Relaxed structures from a DFT study of amorphous YSi; melt-quenched

They can include metastable forms, forms that only their symmetry keeps from distorting, and reference structures, such as a clean host or a free molecule. Many lattices were held, and may come from another functional. Learned potentials proposed many of the starting structures, and made any amorphous part.

A cell of the glass (70 Si and 70 Y atoms), relaxed in PBEsol with its volume free:
140
Lattice="14.574 0 0 0 14.574 0 0 0 14.574" pbc="T T T"
Si 3.249 11.029 0.023
Si 3.048 2.211 0.051
Y 0.492 12.316 0.161
Y 9.149 0.698 0.308
Y 10.744 7.426 0.297
Y 6.054 10.811 0.34
Y 4.268 14.086 0.31
Y 0.521 3.679 0.38
Y 11.266 3.897 0.841
Si 13.289 5.998 0.936
Si 7.152 13.39 0.889
Si 5.66 4.969 1.326
Si 1.463 9.727 1.281
Si 11.568 9.998 1.267
Y 11.776 12.867 1.386
Y 4.046 8.465 1.482
Y 8.921 11.173 1.74
Y 7.259 7.655 1.786
Si 6.579 0.887 1.99
Si 9.283 5.804 2.095
Si 11.143 1.127 2.178
Y 1.062 6.945 2.151
Si 13.227 2.335 2.321
Y 7.936 3.342 2.305
Y 1.296 0.975 2.369
Si 3.623 5.701 2.397
Y 4.241 2.78 2.457
Si 12.851 7.984 2.513
Y 2.56 11.932 2.749
Si 14.419 13.174 2.77
Si 11.454 5.991 2.932
Si 6.302 10.035 3.021
Si 1.825 4.168 3.118
Y 13.892 10.485 3.212
Y 5.758 12.905 3.418
Y 10.15 8.676 3.539
Si 2.027 9.117 3.647
Y 8.969 14.531 3.941
Y 13.843 4.914 4.128
Si 3.392 0.039 4.237
Y 5.955 5.649 4.173
Si 10.631 11.797 4.18
Y 11.103 3.021 4.329
Si 14.162 1.952 4.469
Si 7.23 8.255 4.502
Y 12.37 14.279 4.467
Si 14.36 7.968 4.732
Y 5.878 1.617 4.929
Y 9.18 5.804 4.997
Y 4.477 9.306 5.138
Si 11.892 7.114 5.156
Y 7.964 10.965 5.239
Si 3.635 12.224 5.235
Si 8.325 3.108 5.326
Si 1.662 10.775 5.269
Y 2.322 6.272 5.366
Y 0.883 13.534 5.508
Y 2.197 2.482 5.661
Si 7.009 13.554 5.924
Si 4.397 4.175 5.988
Y 12.145 9.894 6.034
Si 11.752 4.982 6.333
Si 10.562 1.139 6.382
Si 4.855 6.488 6.724
Y 13.235 2.474 7.006
Y 10.607 12.863 7.124
Si 0.769 4.633 7.153
Y 4.265 14.098 7.195
Y 13.598 6.918 7.319
Y 7.126 8.18 7.266
Si 9.516 10.005 7.386
Y 7.867 1.073 7.455
Si 4.833 2.361 7.503
Y 6.81 4.486 7.483
Si 5.456 10.686 7.455
Si 3.057 11.278 7.453
Si 1.173 0.679 7.727
Y 0.708 9.653 7.706
Si 13.392 14.166 7.668
Y 10.496 7.261 7.874
Y 10.091 3.588 8.115
Si 13.287 11.791 8.187
Si 1.488 6.597 8.394
Y 7.674 12.043 8.565
Si 1.222 2.803 8.676
Y 3.736 8.337 8.709
Si 10.996 0.896 8.813
Y 3.456 4.602 8.887
Si 8.412 6.065 9.1
Y 1.216 12.923 9.219
Si 6.086 9.664 9.536
Y 11.564 9.907 9.463
Si 8.681 9.345 9.559
Y 13.879 4.619 9.778
Y 4.632 12.1 9.881
Si 8.794 1.45 10.028
Si 3.403 0.104 10.071
Y 13.88 1.216 10.081
Si 12.38 7.121 10.1
Y 5.769 1.752 10.164
Si 2.137 10.37 10.363
Y 11.849 13.314 10.426
Si 10.941 5.11 10.492
Si 9.545 11.644 10.65
Y 6.292 7.031 10.733
Y 8.016 4.161 11.043
Si 3.592 6.555 11.162
Y 0.802 7.621 11.156
Y 14.054 10.905 11.34
Si 4.997 4.327 11.526
Y 9.642 7.571 11.535
Y 11.012 2.385 11.704
Y 2.411 2.206 11.825
Y 7.391 10.348 11.87
Si 12.372 8.567 12.016
Si 14.484 13.748 11.98
Y 4.129 9.341 12.138
Si 4.872 14.459 12.053
Si 1.012 4.809 12.166
Si 8.129 1.65 12.279
Si 13.895 3.009 12.317
Y 2.521 12.752 12.258
Y 7.891 13.497 12.281
Si 5.273 12.143 12.628
Y 12.845 5.728 12.702
Si 10.143 5.088 12.863
Si 1.541 10.016 13.042
Si 10.767 13.978 13.041
Y 10.714 10.755 13.126
Si 12.751 12.694 13.198
Si 6.244 8.251 13.574
Y 5.886 2.506 13.819
Si 8.832 3.283 13.844
Y 3.473 5.287 13.87
Y 7.558 5.795 13.936
Si 0.788 6.424 13.947
Si 1.519 0.4 14.065
Y 13.151 0.882 14.145
Si 8.484 8.989 14.13
Y 13.833 8.845 14.402

A cell of the glass (70 Si and 70 Y atoms), relaxed in PBEsol with its volume free:
140
Lattice="14.5883 0 0 0 14.5883 0 0 0 14.5883" pbc="T T T"
Y 7.869 3.393 0.197
Y 4.29 4.212 0.207
Y 1.098 1.816 0.418
Y 10.13 12.713 0.445
Y 12.471 0.219 0.594
Si 4.085 1.239 0.562
Y 14.08 4.919 0.605
Y 4.466 9.557 0.624
Y 12.939 8.573 0.824
Y 0.883 10.537 0.872
Si 5.665 12.055 1.017
Y 3.056 13.351 1.085
Y 2.25 7.275 1.198
Y 10.838 3.792 1.441
Y 9.659 7.46 1.559
Si 0.284 13.465 1.614
Si 6.031 1.962 1.826
Si 2.046 4.553 1.845
Si 13.364 2.472 1.941
Si 6.954 8.366 1.873
Si 7.802 12.574 1.901
Si 10.61 10.151 2.097
Si 6.094 4.778 2.3
Si 4.934 7.247 2.318
Y 8.835 0.832 2.448
Si 12.193 6.219 2.353
Si 8.483 4.836 2.763
Si 4.128 11.432 2.912
Y 12.912 11.719 2.993
Si 11.197 13.913 3.032
Si 11.566 1.592 3.161
Y 3.357 2.071 3.214
Si 0.63 3.257 3.21
Y 5.829 14.027 3.238
Si 0.211 9.267 3.328
Y 6.676 10.417 3.566
Y 0.289 6.378 3.76
Si 9.204 8.945 4.016
Y 1.393 11.926 4.033
Y 3.78 5.322 4.086
Y 9.513 11.994 4.148
Y 14.27 0.536 4.182
Si 9.877 3.177 4.247
Y 12.035 8.607 4.181
Y 3.199 8.955 4.268
Si 3.246 14.016 4.326
Y 12.688 3.78 4.448
Y 6.85 3.029 4.524
Y 6.969 6.852 4.549
Y 10.278 6.057 4.593
Si 7.631 0.309 5.301
Y 10.468 0.575 5.657
Si 12.044 10.967 5.729
Si 2.363 1.169 5.753
Y 4.692 11.754 5.762
Si 4.035 2.973 5.89
Y 1.042 3.649 6.031
Si 13.041 6.194 6.006
Si 5.758 9.111 6.018
Si 2.028 6.805 6.08
Si 4.489 7.14 6.167
Y 14.538 9.107 6.344
Si 14.104 12.299 6.303
Y 5.011 0.357 6.498
Si 2.207 10.79 6.531
Si 2.532 13.273 6.695
Y 8.848 9.559 6.817
Si 10.357 12.245 6.836
Si 12.899 1.837 6.863
Si 7.598 4.748 6.888
Si 8.972 6.661 7.022
Y 10.83 4.082 7.284
Y 7.571 12.8 7.297
Y 3.702 5.126 7.821
Y 7.92 2.101 7.861
Y 0.832 0.544 7.98
Si 6.06 10.323 8.045
Y 11.626 7.379 8.209
Y 3.152 8.724 8.194
Si 10.777 1.421 8.338
Y 6.453 7.374 8.264
Y 12.369 13.787 8.283
Y 0.242 6.007 8.423
Y 12.328 10.685 8.557
Si 1.313 3.273 8.79
Si 6.247 4.358 8.98
Si 9.687 11.622 9.013
Y 0.836 11.717 8.954
Y 4.125 2.177 9.12
Si 6.259 0.236 9.225
Y 4.397 12.458 9.215
Si 14.256 8.727 9.42
Y 8.808 5.29 9.626
Si 9.974 9.263 9.648
Y 13.106 2.745 9.787
Si 11.652 5.229 10.017
Y 8.956 14.157 9.991
Si 9.924 2.628 10.125
Si 2.476 6.667 10.176
Si 2.729 4.379 10.321
Si 5.046 9.361 10.285
Si 1.977 14.097 10.429
Si 14.07 0.151 10.539
Y 7.578 10.48 10.509
Si 12.126 8.899 10.708
Si 13.201 12.564 10.783
Y 7.165 2.399 11.275
Y 5.297 5.885 11.266
Si 2.467 11.895 11.266
Si 6.488 13.568 11.293
Y 1.49 2.11 11.443
Y 11.214 0.326 11.821
Y 13.48 6.572 11.755
Y 10.861 11.306 11.846
Si 4.159 3.176 11.959
Y 2.717 8.889 12
Y 14.189 10.238 12.122
Y 4.023 0.176 12.342
Si 8.13 5.046 12.311
Y 10.059 7.618 12.277
Si 8.328 12.45 12.454
Y 11.08 3.728 12.593
Si 14.137 3.801 12.564
Si 5.774 8.71 12.641
Y 5.171 11.543 12.63
Si 13.574 1.497 12.713
Y 1.974 5.412 12.786
Y 0.415 13.423 13.018
Si 2.555 11.464 13.55
Si 5.666 2.154 13.636
Si 4.175 7.033 13.676
Si 0.491 7.918 13.694
Si 9.473 5.53 14.147
Si 9.806 1.287 14.298
Si 11.717 6.162 14.32
Si 10.556 9.792 14.291
Y 7.019 14.352 14.25
Y 6.843 6.616 14.438
Y 7.766 10.298 14.439
Si 12.778 11.543 14.552

A cell of the glass (70 Si and 70 Y atoms), relaxed in PBEsol with its volume free:
140
Lattice="14.6939 0 0 0 14.6939 0 0 0 14.6939" pbc="T T T"
Si 4.635 4.46 0.311
Y 7.636 4.477 0.3
Y 8.147 12.999 0.37
Si 13.588 8.576 0.483
Si 7.426 7.415 0.562
Si 9.604 10.366 0.648
Si 13.937 10.92 0.587
Si 5.067 2.161 0.702
Y 6.36 10.04 0.699
Si 0.317 0.743 0.828
Y 10.246 7.529 0.817
Si 1.499 11.567 1.036
Y 11.391 13.013 1.008
Y 10.07 1.707 1.217
Y 13.852 3.435 1.281
Si 11.777 5.233 1.26
Si 5.421 12.824 1.473
Y 1.692 8.829 1.577
Y 2.92 14.437 1.684
Si 12.814 0.742 1.784
Y 4.885 6.911 1.931
Si 1.597 2.353 2.066
Si 9.656 4.427 2.199
Si 1.978 6.052 2.448
Y 14.311 13.039 2.447
Y 6.557 0.664 2.58
Y 13.819 6.794 2.59
Y 11.901 9.999 2.552
Si 8.177 6.305 2.675
Si 9.353 11.543 2.708
Si 9.192 13.921 3.003
Y 3.899 3.426 3.063
Y 3.444 11.39 3.141
Si 5.473 9.431 3.525
Y 8.424 8.982 3.558
Si 9.873 2.665 3.859
Y 6.808 12.045 3.922
Si 3.245 8.474 4.111
Si 12.406 12.248 4.189
Si 1.601 13.334 4.22
Y 11.632 0.378 4.333
Y 0.306 1.152 4.301
Y 7.427 4.029 4.297
Y 11.188 5.5 4.379
Si 3.387 6.033 4.383
Y 0.731 4.546 4.475
Y 0.386 9.833 4.548
Si 12.316 8.197 4.717
Si 5.574 1.947 5.133
Si 5.809 14.245 5.168
Si 12.802 2.941 5.321
Y 5.982 7.239 5.252
Y 8.318 0.623 5.47
Si 14.015 6.797 5.535
Si 8.67 6.33 5.578
Si 12.341 10.355 5.621
Y 9.951 12.095 5.678
Si 2.309 2.632 5.778
Si 2.343 11.866 5.857
Y 3.295 0.007 6.008
Si 7.568 10.285 6.329
Y 4.38 10.052 6.396
Y 4.374 4.385 6.505
Y 14.11 12.635 6.489
Y 10.117 3.094 6.576
Y 1.964 7.211 6.606
Si 0.048 2.941 6.657
Y 10.075 8.588 6.658
Si 7.033 2.844 6.939
Si 10.634 0.185 7.012
Si 1.343 10.127 7.233
Si 10.11 5.662 7.42
Y 13.016 4.926 7.648
Si 0.987 0.452 7.711
Si 4.598 7.254 7.686
Y 13.684 8.638 7.773
Y 6.187 12.933 7.753
Si 11.734 10.822 7.869
Si 8.891 13.633 7.974
Y 7.292 5.444 8.125
Y 12.938 1.436 8.232
Si 11.405 7.093 8.596
Y 1.842 3.142 8.69
Y 2.253 12.446 8.674
Si 3.231 0.412 8.809
Y 6.582 8.91 8.753
Y 9.011 11.028 8.906
Y 8.659 1.488 9.066
Si 14.284 13.749 9.087
Y 5.208 2.447 9.223
Si 4.623 10.947 9.229
Y 11.431 13.277 9.268
Si 10.914 3.243 9.355
Y 2.392 8.967 9.601
Y 4.424 5.845 10.104
Si 12.89 6.418 10.278
Y 11.359 9.105 10.324
Y 14.107 11.27 10.412
Si 6.687 11.387 10.433
Y 9.901 5.746 10.67
Si 11.216 1.175 10.765
Si 7.123 7.04 10.805
Y 0.954 5.858 10.945
Si 14.08 8.427 10.893
Y 4.571 13.415 10.946
Y 1.397 0.292 10.964
Si 6.999 4.627 10.983
Si 6.612 0.827 11.056
Si 13.295 14.407 11.193
Si 3.066 3.547 11.255
Y 12.751 3.686 11.338
Si 0.776 2.978 11.411
Si 10.475 11.497 11.355
Y 8.529 13.536 11.388
Si 2.116 11.621 11.518
Y 4.824 9.645 11.811
Si 3.005 7.494 12.078
Y 9.146 2.43 12.355
Y 8.364 9.676 12.401
Y 5.459 2.954 12.634
Si 11.733 13.106 12.61
Si 10.48 7.754 12.68
Si 6.381 11.874 12.846
Y 0.982 9.447 13.081
Y 5.58 6.532 13.212
Si 8.439 6.713 13.175
Si 0.068 4.26 13.323
Y 12.926 6.497 13.322
Si 2.783 14.28 13.349
Y 11.916 10.198 13.463
Y 12.747 1.237 13.578
Y 0.137 13.092 13.603
Si 10.079 14.637 13.632
Y 5.52 14.532 13.772
Y 2.294 2.365 13.943
Si 11.204 3.875 13.951
Y 3.66 11.687 14.094
Si 3.686 8.564 14.246
Y 2.202 5.867 14.341
Si 7.447 1.61 14.676

A cell of the glass (96 Si and 96 Y atoms), relaxed in PBEsol with the lattice free:
192
Lattice="-14.7982 5.2237 -0.0012 -4.2294 -10.4486 -11.4368 -4.2284 -10.451 11.4387" pbc="T T T"
Y -8.457 -8.98 -10.484
Si -16.914 -6.019 -10.485
Y -8.458 -11.919 -8.578
Si -14.799 -9.655 -8.577
Si -10.571 -9.655 -8.577
Si -6.343 -9.654 -8.577
Y -19.028 -6.695 -8.579
Y -14.799 -6.694 -8.579
Y -10.571 -6.694 -8.579
Si -16.913 -4.43 -8.578
Y -6.343 -14.205 -6.67
Si -14.8 -11.244 -6.672
Si -10.572 -11.244 -6.671
Si -6.343 -11.243 -6.671
Y -16.913 -8.981 -6.671
Y -12.685 -8.981 -6.671
Y -8.457 -8.98 -6.671
Y -4.229 -8.98 -6.671
Si -16.914 -6.019 -6.672
Si -12.685 -6.019 -6.672
Si -8.457 -6.019 -6.672
Si -4.229 -6.019 -6.672
Y -14.799 -3.756 -6.672
Y -10.571 -3.756 -6.672
Si -8.457 -14.88 -4.764
Y -16.914 -11.92 -4.766
Y -12.686 -11.919 -4.766
Y -8.457 -11.919 -4.765
Si -19.027 -9.656 -4.765
Si -14.799 -9.655 -4.765
Si -10.571 -9.655 -4.765
Si -6.343 -9.655 -4.765
Y -19.027 -6.695 -4.766
Y -14.799 -6.695 -4.766
Y -10.571 -6.694 -4.766
Y -6.343 -6.694 -4.766
Si -16.913 -4.431 -4.766
Si -12.685 -4.431 -4.765
Si -8.457 -4.43 -4.765
Si -4.228 -4.43 -4.765
Y -16.913 -1.47 -4.767
Y -12.685 -1.47 -4.767
Si -8.458 -16.469 -2.858
Y -14.8 -14.206 -2.858
Y -10.571 -14.206 -2.858
Y -6.343 -14.205 -2.858
Si -19.028 -11.245 -2.859
Si -14.8 -11.244 -2.859
Si -10.571 -11.244 -2.859
Si -6.343 -11.244 -2.859
Y -16.913 -8.981 -2.859
Y -12.685 -8.981 -2.859
Y -8.457 -8.981 -2.858
Y -4.229 -8.98 -2.858
Si -16.913 -6.02 -2.86
Si -12.685 -6.02 -2.86
Si -8.457 -6.019 -2.859
Si -4.229 -6.019 -2.859
Y -14.799 -3.756 -2.859
Y -10.571 -3.756 -2.859
Y -6.342 -3.756 -2.859
Y -2.114 -3.756 -2.859
Si -14.799 -0.795 -2.86
Si -10.571 -0.795 -2.86
Si -6.343 -0.794 -2.86
Y -12.684 1.468 -2.86
Y -14.8 -17.145 -0.953
Y -10.572 -17.144 -0.952
Si -21.142 -14.881 -0.952
Si -16.914 -14.881 -0.952
Si -12.685 -14.88 -0.952
Si -8.457 -14.88 -0.951
Y -21.142 -11.92 -0.953
Y -16.914 -11.92 -0.953
Y -12.685 -11.92 -0.953
Y -8.457 -11.919 -0.953
Si -19.027 -9.656 -0.952
Si -14.799 -9.656 -0.952
Si -10.571 -9.655 -0.952
Si -6.343 -9.655 -0.952
Y -19.027 -6.695 -0.954
Y -14.799 -6.695 -0.954
Y -10.571 -6.695 -0.953
Y -6.343 -6.695 -0.953
Si -16.913 -4.431 -0.953
Si -12.685 -4.431 -0.953
Si -8.456 -4.431 -0.953
Si -4.228 -4.43 -0.952
Y -16.913 -1.471 -0.954
Y -12.685 -1.47 -0.954
Y -8.457 -1.47 -0.954
Y -4.228 -1.47 -0.954
Si -14.798 0.794 -0.953
Si -10.57 0.794 -0.953
Si -6.342 0.794 -0.953
Y -14.798 3.754 -0.955
Y -8.457 -19.431 0.955
Si -16.914 -16.47 0.954
Si -12.686 -16.469 0.954
Si -8.458 -16.469 0.954
Y -19.028 -14.207 0.954
Y -14.799 -14.206 0.954
Y -10.571 -14.206 0.955
Y -6.343 -14.206 0.955
Si -19.028 -11.245 0.953
Si -14.799 -11.245 0.953
Si -10.571 -11.245 0.954
Si -6.343 -11.244 0.954
Y -16.913 -8.982 0.954
Y -12.685 -8.981 0.954
Y -8.457 -8.981 0.954
Y -4.229 -8.981 0.954
Si -16.913 -6.02 0.953
Si -12.685 -6.02 0.953
Si -8.457 -6.02 0.953
Si -4.229 -6.019 0.953
Y -14.799 -3.757 0.953
Y -10.57 -3.756 0.954
Y -6.342 -3.756 0.954
Y -2.114 -3.756 0.954
Si -14.799 -0.795 0.952
Si -10.571 -0.795 0.952
Si -6.342 -0.795 0.953
Si -2.114 -0.794 0.953
Y -12.684 1.468 0.953
Y -8.456 1.468 0.953
Y -10.572 -17.145 2.86
Si -16.913 -14.881 2.861
Si -12.685 -14.881 2.861
Si -8.457 -14.88 2.861
Y -21.142 -11.921 2.859
Y -16.913 -11.92 2.859
Y -12.685 -11.92 2.86
Y -8.457 -11.92 2.86
Si -19.027 -9.656 2.86
Si -14.799 -9.656 2.86
Si -10.571 -9.656 2.86
Si -6.343 -9.656 2.861
Y -19.027 -6.696 2.859
Y -14.799 -6.696 2.859
Y -10.571 -6.695 2.859
Y -6.343 -6.695 2.859
Si -16.913 -4.432 2.86
Si -12.684 -4.431 2.86
Si -8.456 -4.431 2.86
Si -4.228 -4.431 2.86
Y -16.913 -1.471 2.858
Y -12.685 -1.471 2.859
Y -8.456 -1.47 2.859
Si -14.798 0.793 2.859
Y -10.571 -14.206 4.767
Y -6.343 -14.206 4.767
Si -19.027 -11.246 4.766
Si -14.799 -11.245 4.766
Si -10.571 -11.245 4.766
Si -6.343 -11.245 4.766
Y -16.913 -8.982 4.766
Y -12.685 -8.982 4.767
Y -8.457 -8.981 4.767
Y -4.228 -8.981 4.767
Si -16.913 -6.021 4.765
Si -12.685 -6.02 4.766
Si -8.457 -6.02 4.766
Si -4.229 -6.02 4.766
Y -14.798 -3.757 4.766
Y -10.57 -3.757 4.766
Y -6.342 -3.756 4.766
Si -14.799 -0.796 4.765
Y -12.685 -11.921 6.672
Y -8.457 -11.92 6.672
Si -19.027 -9.657 6.673
Si -14.799 -9.657 6.673
Si -10.571 -9.656 6.673
Si -6.342 -9.656 6.673
Y -19.027 -6.696 6.671
Y -14.799 -6.696 6.671
Y -10.571 -6.696 6.672
Y -6.342 -6.695 6.672
Si -16.912 -4.432 6.672
Si -12.684 -4.432 6.672
Si -8.456 -4.431 6.672
Y -16.913 -1.471 6.671
Si -6.343 -11.245 8.579
Y -12.685 -8.982 8.579
Y -8.456 -8.982 8.579
Y -4.228 -8.982 8.58
Si -16.913 -6.021 8.578
Si -12.685 -6.021 8.578
Si -8.456 -6.02 8.578
Y -14.798 -3.758 8.579
Si -6.342 -9.656 10.486
Y -14.799 -6.696 10.484
